Relaxed surfaces of La6Sn3O2 (I4/mmm)

Miller indices refer to the conventional cell with roughly a = 4.9 Å, c = 26.6 Å. A slab's termination, or an adsorbate's site, needn't be the most stable one. Unless it was free, the lattice is the bulk crystal's, which may come from another functional.

A (001) slab (6 La, 2 O and 3 Sn atoms), relaxed in RPBE:
11
Lattice="4.9864 0 0 0 4.9864 0 0 0 26.0624" pbc="T T F"
La 0 0 7.909
Sn 2.493 2.493 8.291
O 0 0 10.217
La 2.493 0 10.839
La 0 2.493 10.839
Sn 2.493 2.493 13.031
La 2.493 0 15.223
La 0 2.493 15.223
O 0 0 15.845
Sn 2.493 2.493 17.771
La 0 0 18.153

A (001) slab with N added as an adsorbate (6 La, 1 N, 2 O and 3 Sn atoms), relaxed in RPBE with the first 6 atoms held:
12
Lattice="4.9864 0 0 0 4.9864 0 0 0 26.0624" pbc="T T F"
La 0 0 6.659
Sn 2.493 2.493 7.041
O 0 0 8.967
La 2.493 0 9.589
La 0 2.493 9.589
Sn 2.493 2.493 11.781
La 2.485 0 13.928
La 4.979 2.493 14.239
O 4.966 0 14.552
N 4.811 2.493 16.535
Sn 2.519 2.493 16.615
La 0.006 0 16.981

A (001) slab with N added as an adsorbate (6 La, 1 N, 2 O and 3 Sn atoms), relaxed in RPBE with the first 6 atoms held:
12
Lattice="4.9864 0 0 0 4.9864 0 0 0 26.0624" pbc="T T F"
La 0 0 6.659
Sn 2.493 2.493 7.041
O 0 0 8.967
La 2.493 0 9.589
La 0 2.493 9.589
Sn 2.493 2.493 11.781
La 2.493 0 13.928
La 0 2.493 14.248
O 0 0 14.56
N 0 2.493 16.541
Sn 2.493 2.494 16.642
La 0 0.001 16.994
